Relaxed crystal structures

NaBr (Fm-3m), relaxed in PBE:
{"group": "Fm-3m", "cell": {"a": 6.036}, "sites": [["Na", "4a", 0, 0, 0], ["Br", "4b", 0.5, 0.5, 0.5]]}

Na3LuBr6 (P21/c), relaxed in PBE:
{"group": "P2_1/n", "cell": {"a": 7.247, "b": 7.725, "c": 10.863, "beta": 90.38}, "sites": [["Lu", "2a", 0, 0, 0], ["Na", "2d", 0, 0, 0.5], ["Na", "4e", 0.5325, 0.915, 0.2398], ["Br", "4e", 0.1413, 0.0605, 0.2345], ["Br", "4e", 0.6896, 0.1801, 0.0656], ["Br", "4e", 0.1685, 0.3013, 0.9207]]}

Na3YBr6 (P-31c), relaxed in PBE:
{"group": "P-31c", "cell": {"a": 7.457, "c": 13.634}, "sites": [["Y", "2c", "1/3", "2/3", 0.25], ["Na", "2a", 0, 0, 0.25], ["Na", "4f", "1/3", "2/3", 0.5351], ["Br", "12i", 0.3173, 0.3569, 0.1268]]}

Na3LuBr6 (P-31c), relaxed in PBE:
{"group": "P-31c", "cell": {"a": 7.432, "c": 13.518}, "sites": [["Lu", "2c", "1/3", "2/3", 0.25], ["Na", "2a", 0, 0, 0.25], ["Na", "4f", "1/3", "2/3", 0.5353], ["Br", "12i", 0.3187, 0.3606, 0.1282]]}

Na2CaBr4 (Cmmm), relaxed in PBE:
{"group": "Cmmm", "cell": {"a": 8.578, "b": 12.216, "c": 4.277}, "sites": [["Ca", "2a", 0, 0, 0], ["Na", "4f", 0.25, 0.25, 0.5], ["Br", "4h", 0.2314, 0, 0.5], ["Br", "4i", 0, 0.2377, 0]]}

Na3YBr6 (R3), relaxed in PBE:
{"group": "R3", "cell": {"a": 7.433, "c": 20.156}, "sites": [["Y", "3a", 0, 0, 0], ["Na", "3a", 0, 0, 0.1952], ["Na", "3a", 0, 0, 0.4915], ["Na", "3a", 0, 0, 0.6884], ["Br", "9b", 0.2952, -0.0047, 0.0875], ["Br", "9b", 0.3333, 0.3026, -0.0746]]}

Na2CaBr4 (Fd-3m), relaxed in PBE:
{"group": "Fd-3m", "origin": 2, "cell": {"a": 12.345}, "sites": [["Ca", "8a", 0.125, 0.125, 0.125], ["Na", "16d", 0.5, 0.5, 0.5], ["Br", "32e", 0.2554, 0.2554, 0.2554]]}

Na3ScBr6 (P21/c), relaxed in PBE:
{"group": "P2_1/n", "cell": {"a": 7.158, "b": 7.643, "c": 10.698, "beta": 89.83}, "sites": [["Sc", "2a", 0, 0, 0], ["Na", "2d", 0, 0, 0.5], ["Na", "4e", 0.5351, 0.9116, 0.2458], ["Br", "4e", 0.138, 0.0523, 0.2305], ["Br", "4e", 0.6974, 0.1778, 0.0661], ["Br", "4e", 0.1656, 0.2962, 0.9251]]}

Na3YBr6 (C2/m), relaxed in PBE:
{"group": "C2/m", "cell": {"a": 7.615, "b": 12.89, "c": 7.201, "beta": 111.87}, "sites": [["Y", "2a", 0, 0, 0], ["Na", "2d", 0, 0.5, 0.5], ["Na", "4h", 0, 0.1688, 0.5], ["Br", "4i", 0.7748, 0, 0.2308], ["Br", "8j", 0.2329, 0.1545, 0.2531]]}

Na3YBr6 (P-31m), relaxed in PBE:
{"group": "P-31m", "cell": {"a": 7.362, "c": 7.477}, "sites": [["Y", "1a", 0, 0, 0], ["Na", "1b", 0, 0, 0.5], ["Na", "2c", "1/3", "2/3", 0], ["Br", "6k", 0.3086, 0, 0.2208]]}
